Relaxed structures from a DFT study of Se on As's site at the extrinsic stacking fault on (111) in GaAs (F-43m)

They can include metastable forms, forms that only their symmetry keeps from distorting, and reference structures, such as a clean host or a free molecule. Many lattices were held, and may come from another functional. Learned potentials proposed many of the starting structures, and made any amorphous part.

A periodic cell with the fault and a point defect at one site (83 As, 84 Ga and 1 Se atoms, charge +1), relaxed in r2SCAN:
168
Lattice="12.0318 -6.9465 0 0 13.8931 0 0 0 22.9622" pbc="T T T"
Ga 4.1 -0.052 0.018
Ga 2.008 3.576 0.019
Ga 11.945 6.894 0.02
As 6.017 -3.474 2.439
As 10.023 -3.47 2.444
As 8.024 0.002 2.439
As 6.024 3.477 2.443
As 10.03 3.472 2.439
As 0.001 6.947 2.439
As 4.015 6.946 2.439
As 8.023 6.948 2.44
As 2.008 10.413 2.444
As 0.01 0.004 2.454
As 4.006 0.004 2.452
As 2.008 3.465 2.453
Ga 8.021 -4.631 3.264
Ga 12.022 -4.623 3.268
Ga 6.026 -1.161 3.261
Ga 10.028 -1.154 3.264
Ga 4.026 2.323 3.268
Ga 8.027 2.315 3.264
Ga 2.008 5.798 3.261
Ga 6.019 5.792 3.264
Ga 10.021 5.785 3.261
Ga 0 9.26 3.264
Ga 4.016 9.26 3.264
Ga 2.008 12.721 3.268
As 8.022 -4.63 5.714
As 2.007 -1.158 5.716
As 6.015 -1.156 5.712
As 10.027 -1.157 5.714
As 0.001 2.316 5.716
As 4.013 2.316 5.716
As 8.025 2.316 5.714
As 2.007 5.787 5.712
As 6.019 5.79 5.714
As 10.03 5.79 5.712
As 0.002 9.261 5.714
As 4.013 9.261 5.714
Ga 10.027 -5.788 6.538
Ga 4.013 -2.317 6.538
Ga 8.022 -2.314 6.537
Ga 2.007 1.158 6.538
Ga 6.02 1.159 6.538
Ga 10.029 1.158 6.54
Ga 0.001 4.633 6.538
Ga 4.014 4.633 6.538
Ga 8.024 4.632 6.537
Ga 2.008 8.104 6.537
Ga 6.018 8.105 6.54
Ga 0.002 11.576 6.538
As 10.026 -5.789 9.005
As 4.011 -2.316 9.005
As 8.02 -2.315 9.004
As 2.005 1.157 9.005
As 6.016 1.157 9.005
As 10.027 1.157 9.006
As 0 4.631 9.004
As 4.011 4.631 9.004
As 8.023 4.631 9.004
As 2.006 8.103 9.003
As 6.016 8.104 9.006
As 0 11.577 9.005
Ga 8.021 -4.631 9.823
Ga 2.005 -1.159 9.822
Ga 6.015 -1.158 9.823
Ga 10.026 -1.159 9.823
Ga -0.001 2.315 9.822
Ga 4.011 2.315 9.822
Ga 8.021 2.316 9.822
Ga 2.005 5.788 9.823
Ga 6.017 5.788 9.822
Ga 10.027 5.788 9.823
Ga 0.001 9.261 9.822
Ga 4.01 9.261 9.822
As 8.021 -4.632 12.276
As 6.015 -1.159 12.276
As 10.026 -1.16 12.276
As -0.001 2.314 12.276
As 4.01 2.314 12.275
As 8.02 2.315 12.276
As 2.005 5.787 12.276
As 6.015 5.787 12.275
As 10.026 5.788 12.276
As 0 9.261 12.276
As 4.009 9.261 12.276
As 2.004 12.734 12.276
Ga 10.026 -3.475 13.097
Ga 4.009 -0.001 13.094
Ga 8.02 -0.001 13.094
Ga 12.03 -0.001 13.095
Ga 2.004 3.471 13.094
Ga 6.014 3.471 13.096
Ga 10.025 3.471 13.094
Ga 4.01 6.945 13.094
Ga 8.02 6.945 13.095
Ga 2.004 10.419 13.096
Ga 6.015 10.418 13.095
Ga -0.001 13.892 13.095
As 10.026 -3.475 15.571
As 4.012 -0.003 15.568
As 8.022 -0.002 15.566
As 2.004 3.473 15.568
As 6.015 3.471 15.57
As 10.025 3.47 15.567
As -0.001 6.946 15.567
As 4.01 6.946 15.566
As 8.019 6.944 15.567
As 12.029 6.944 15.569
As 2.005 10.418 15.57
As 6.017 10.417 15.567
Ga 2.005 -1.157 16.378
Ga 6.019 -1.161 16.38
Ga 10.028 -1.158 16.384
Ga 0.002 2.313 16.379
Ga 4.008 2.313 16.378
Ga 8.021 2.312 16.383
Ga 12.03 2.315 16.384
Ga 2.005 5.791 16.38
Ga 6.014 5.788 16.383
Ga 10.023 5.785 16.381
Ga 4.012 9.261 16.383
Ga 8.021 9.259 16.384
As 12.018 -4.624 18.849
As 6.025 -1.164 18.84
As 10.027 -1.158 18.843
As 4.026 2.322 18.848
As 8.023 2.313 18.842
As 2.006 5.796 18.839
As 6.017 5.788 18.843
As 10.02 5.783 18.84
As 0 9.259 18.843
As 4.013 9.259 18.843
As 8.02 9.26 18.843
As 2.007 12.716 18.849
Ga 2.006 1.155 19.557
Ga 4.026 -2.321 19.654
Ga 8.029 -2.32 19.663
Ga 6.026 1.146 19.654
Ga 10.027 1.157 19.662
Ga 0.005 4.644 19.655
Ga 4.007 4.643 19.654
Ga 8.017 4.626 19.663
Ga 12.019 4.626 19.654
Ga 2.007 8.11 19.663
Ga 6.017 8.102 19.662
Ga 10.017 8.093 19.655
As 10.021 -5.778 22.113
As 8.023 -2.316 22.12
As 12.019 -2.316 22.114
Se 2.008 1.157 22.123
As 6.026 1.169 22.113
As 10.028 1.157 22.119
As 4.027 4.632 22.112
As 8.024 4.63 22.12
As 2.008 8.103 22.12
As 6.018 8.103 22.119
As 0.009 11.564 22.113
As 4.006 11.563 22.113
Ga 6.025 -3.476 22.95
Ga 10.02 -3.469 22.959
Ga 8.029 -0.005 22.951
Ga 6.026 3.477 22.958
Ga 10.022 3.47 22.951
Ga 8.018 6.942 22.951
Ga 0.003 6.953 22.95
Ga 4.012 6.953 22.951
Ga 2.008 10.41 22.959
